Relaxed crystal structures

Zr2BeGeTe (P-6m2), relaxed in r2SCAN+rVV10:
{"group": "P-6m2", "cell": {"a": 3.779, "c": 7.532}, "sites": [["Zr", "2g", 0, 0, 0.2348], ["Be", "1c", "1/3", "2/3", 0], ["Ge", "1e", "2/3", "1/3", 0], ["Te", "1d", "1/3", "2/3", 0.5]]}

Hf2BeGeTe (P-6m2), relaxed in r2SCAN+rVV10:
{"group": "P-6m2", "cell": {"a": 3.743, "c": 7.424}, "sites": [["Hf", "2g", 0, 0, 0.2332], ["Be", "1c", "1/3", "2/3", 0], ["Ge", "1e", "2/3", "1/3", 0], ["Te", "1d", "1/3", "2/3", 0.5]]}

Hf4Be2GeSiTe2 (Pmm2), relaxed in r2SCAN+rVV10:
{"group": "Pmm2", "cell": {"a": 7.393, "b": 3.737, "c": 6.481}, "sites": [["Hf", "2e", 0.2302, 0, 0], ["Hf", "2f", 0.2326, 0.5, 0.5082], ["Ge", "1a", 0, 0, 0.338], ["Si", "1b", 0, 0.5, 0.8366], ["Be", "1a", 0, 0, 0.6737], ["Be", "1b", 0, 0.5, 0.1672], ["Te", "1c", 0.5, 0, 0.337], ["Te", "1d", 0.5, 0.5, 0.838]]}

Hf3ZrBe2Ge2Te2 (P-6m2), relaxed in r2SCAN+rVV10:
{"group": "P-6m2", "cell": {"a": 3.759, "c": 14.854}, "sites": [["Hf", "1a", 0, 0, 0], ["Hf", "2g", 0, 0, 0.2373], ["Zr", "1b", 0, 0, 0.5], ["Ge", "2h", "1/3", "2/3", 0.1197], ["Be", "2i", "2/3", "1/3", 0.1223], ["Te", "2h", "1/3", "2/3", 0.3695]]}

Hf4Be2GeSiTe2 (Pmm2), relaxed in r2SCAN+rVV10:
{"group": "Pmm2", "cell": {"a": 3.724, "b": 3.678, "c": 13.842}, "sites": [["Hf", "1c", 0.5, 0, 0.0704], ["Ge", "1b", 0, 0.5, 0.1244], ["Be", "1a", 0, 0, 0.2145], ["Hf", "1d", 0.5, 0.5, 0.2749], ["Te", "1a", 0, 0, 0.3859], ["Hf", "1b", 0, 0.5, 0.9235], ["Si", "1c", 0.5, 0, 0.872], ["Be", "1d", 0.5, 0.5, 0.784], ["Hf", "1a", 0, 0, 0.7245], ["Te", "1d", 0.5, 0.5, 0.6126]]}

Zr2BeGeTe (Pmmn), relaxed in r2SCAN+rVV10:
{"group": "Pmmn", "origin": 2, "cell": {"a": 3.78, "b": 3.742, "c": 13.935}, "sites": [["Zr", "2b", 0.25, 0.75, 0.9257], ["Ge", "2b", 0.25, 0.75, 0.1293], ["Be", "2a", 0.25, 0.25, 0.2181], ["Zr", "2a", 0.25, 0.25, 0.718], ["Te", "2a", 0.25, 0.25, 0.3891]]}

Hf4Be2GeSiTe2 (Imm2), relaxed in r2SCAN+rVV10:
{"group": "Imm2", "cell": {"a": 3.703, "b": 3.71, "c": 27.625}, "sites": [["Hf", "2b", 0, 0.5, 0.5352], ["Ge", "2b", 0, 0.5, 0.0618], ["Be", "2a", 0, 0, 0.1068], ["Hf", "2a", 0, 0, 0.6369], ["Te", "2a", 0, 0, 0.1927], ["Hf", "2b", 0, 0.5, 0.9613], ["Si", "2b", 0, 0.5, 0.4359], ["Be", "2a", 0, 0, 0.8919], ["Hf", "2a", 0, 0, 0.3623], ["Te", "2a", 0, 0, 0.806]]}
